Relaxed crystal structures

U8CuSb8Te7 (I4mm), relaxed in r2SCAN+rVV10:
{"group": "I4mm", "cell": {"a": 8.64, "c": 18.341}, "sites": [["U", "2a", 0, 0, 0], ["U", "2a", 0, 0, 0.498], ["U", "4b", 0, 0.5, 0.4992], ["U", "8c", 0.2492, 0.2492, 0.7286], ["Cu", "2a", 0, 0, 0.6735], ["Sb", "8d", 0.2487, 0, 0.8633], ["Sb", "8d", 0.2505, 0, 0.3637], ["Te", "2a", 0, 0, 0.1775], ["Te", "4b", 0, 0.5, 0.1784], ["Te", "8c", 0.2461, 0.2461, 0.5517]]}

U8PtSb8Te7 (I4mm), relaxed in r2SCAN+rVV10:
{"group": "I4mm", "cell": {"a": 8.599, "c": 18.351}, "sites": [["U", "2a", 0, 0, 0], ["U", "2a", 0, 0, 0.4982], ["U", "4b", 0, 0.5, 0.0016], ["U", "8c", 0.2405, 0.2405, 0.7734], ["Pt", "2a", 0, 0, 0.8318], ["Sb", "8d", 0.2489, 0, 0.6356], ["Sb", "8d", 0.2497, 0, 0.1376], ["Te", "2a", 0, 0, 0.3207], ["Te", "4b", 0, 0.5, 0.323], ["Te", "8c", 0.2469, 0.2469, 0.949]]}

U8NbSb8Te7 (I4mm), relaxed in r2SCAN+rVV10:
{"group": "I4mm", "cell": {"a": 8.606, "c": 18.621}, "sites": [["U", "2a", 0, 0, 0], ["U", "2a", 0, 0, 0.4754], ["U", "4b", 0, 0.5, 0.4807], ["U", "8c", 0.2426, 0.2426, 0.7509], ["Nb", "2a", 0, 0, 0.8507], ["Sb", "8d", 0.2485, 0, 0.6137], ["Sb", "8d", 0.2562, 0, 0.1205], ["Te", "2a", 0, 0, 0.3015], ["Te", "4b", 0, 0.5, 0.3021], ["Te", "8c", 0.2345, 0.2345, 0.9261]]}

U8TiSb8Te7 (I4mm), relaxed in r2SCAN+rVV10:
{"group": "I4mm", "cell": {"a": 8.635, "c": 18.593}, "sites": [["U", "2a", 0, 0, 0], ["U", "2a", 0, 0, 0.4756], ["U", "4b", 0, 0.5, 0.4803], ["U", "8c", 0.2475, 0.2475, 0.7495], ["Ti", "2a", 0, 0, 0.8413], ["Sb", "8d", 0.2478, 0, 0.614], ["Sb", "8d", 0.2564, 0, 0.1193], ["Te", "2a", 0, 0, 0.3014], ["Te", "4b", 0, 0.5, 0.3012], ["Te", "8c", 0.2344, 0.2344, 0.925]]}

U8AlSb8Te7 (I4mm), relaxed in r2SCAN+rVV10:
{"group": "I4mm", "cell": {"a": 8.7, "c": 18.351}, "sites": [["U", "2a", 0, 0, 0], ["U", "2a", 0, 0, 0.4987], ["U", "4b", 0, 0.5, 0.4993], ["U", "8c", 0.2458, 0.2458, 0.2287], ["Al", "2a", 0, 0, 0.7312], ["Sb", "8d", 0.2476, 0, 0.3643], ["Sb", "8d", 0.2476, 0, 0.8627], ["Te", "2a", 0, 0, 0.1772], ["Te", "4b", 0, 0.5, 0.178], ["Te", "8c", 0.2467, 0.2467, 0.5509]]}
